Relaxed structures: Fm-3m RbF(100) on Pa-3 PtP2(100)

2 cells of RbF(100) on 1 of PtP2(100), with [010] along [010]; the film is strained by +2.2% and +2.2% in the plane and −0.7% along its normal. The learned potential PET-MAD placed the film on the substrate, for up to three pairs of terminations. DFT then relaxed up to 6 Å on each side of the interface, with the rest of the substrate held and the rest of the film rigid, and the same atoms of each slab alone.

The interface (14 F, 32 P, 16 Pt and 14 Rb atoms), relaxed in r2SCAN+rVV10:
76
Lattice="5.7128 0 0 0 5.7128 0 0 0 53.76" pbc="T T F"
P 5.02 0.727 6.508
P 3.548 3.588 6.513
Pt 2.9 0.003 7.191
Pt 5.668 2.86 7.189
P 2.221 2.241 7.611
P 0.633 5.098 7.613
P 5.078 2.217 9.334
P 3.492 5.073 9.337
Pt 2.852 2.851 9.946
Pt 0.004 5.709 9.947
P 2.219 0.636 10.554
P 0.638 3.492 10.553
P 5.085 0.628 12.159
P 3.484 3.484 12.159
Pt 2.856 0 12.787
Pt 0 2.856 12.787
P 2.228 2.228 13.414
P 0.628 5.085 13.414
P 5.085 2.228 15.015
P 3.484 5.085 15.015
Pt 0 0 15.643
Pt 2.856 2.856 15.643
P 2.228 0.628 16.271
P 0.628 3.484 16.271
P 5.085 0.628 17.872
P 3.484 3.484 17.872
Pt 2.856 0 18.499
Pt 0 2.856 18.499
P 2.228 2.228 19.127
P 0.628 5.085 19.127
P 5.085 2.228 20.728
P 3.484 5.085 20.728
Pt 0 0 21.356
Pt 2.856 2.856 21.356
P 2.228 0.628 21.984
P 0.628 3.484 21.984
P 5.076 0.636 23.591
P 3.49 3.492 23.593
Pt 2.862 0.001 24.216
Pt 5.703 2.859 24.216
P 2.226 2.218 24.835
P 0.625 5.075 24.833
P 5.09 2.318 26.503
P 3.473 5.166 26.507
Pt 0.033 0.071 26.93
Pt 2.811 2.922 26.935
P 2.171 0.798 27.633
P 0.663 3.663 27.658
F 4.154 1.909 30.642
Rb 4.144 4.757 30.598
F 1.317 4.776 30.737
Rb 1.272 1.91 30.756
Rb 4.14 1.86 33.403
Rb 1.289 4.719 33.435
F 4.147 4.715 33.382
F 1.285 1.86 33.46
Rb 1.291 1.847 36.195
F 4.147 1.847 36.195
F 1.291 4.703 36.195
Rb 4.147 4.703 36.195
F 1.291 1.847 38.97
Rb 4.147 1.847 38.97
Rb 1.291 4.703 38.97
F 4.147 4.703 38.97
Rb 1.291 1.847 41.746
F 4.147 1.847 41.746
F 1.291 4.703 41.746
Rb 4.147 4.703 41.746
F 1.287 1.849 44.55
Rb 4.158 1.856 44.521
Rb 1.301 4.712 44.521
F 4.144 4.705 44.55
Rb 1.291 1.847 47.301
F 4.146 1.845 47.253
F 1.29 4.701 47.253
Rb 4.147 4.704 47.301

The strained slab of Fm-3m RbF(100) alone (14 F and 14 Rb atoms), relaxed in r2SCAN+rVV10:
28
Lattice="5.7128 0 0 0 5.7128 0 0 0 30.24" pbc="T T F"
Rb 1.3 1.798 6.788
F 4.156 1.798 6.838
F 1.299 4.654 6.838
Rb 4.157 4.655 6.788
F 1.299 1.799 9.545
F 4.155 4.655 9.545
Rb 4.158 1.798 9.575
Rb 1.301 4.655 9.575
Rb 1.302 1.797 12.346
F 4.158 1.797 12.346
F 1.302 4.654 12.346
Rb 4.158 4.654 12.346
F 1.302 1.797 15.122
Rb 4.158 1.797 15.122
Rb 1.302 4.654 15.122
F 4.158 4.654 15.122
Rb 1.302 1.797 17.897
F 4.158 1.797 17.897
F 1.302 4.654 17.897
Rb 4.158 4.654 17.897
F 1.298 1.799 20.701
Rb 4.169 1.806 20.672
Rb 1.312 4.663 20.672
F 4.154 4.655 20.701
F 4.157 1.796 23.404
F 1.3 4.652 23.404
Rb 1.301 1.798 23.452
Rb 4.158 4.654 23.452
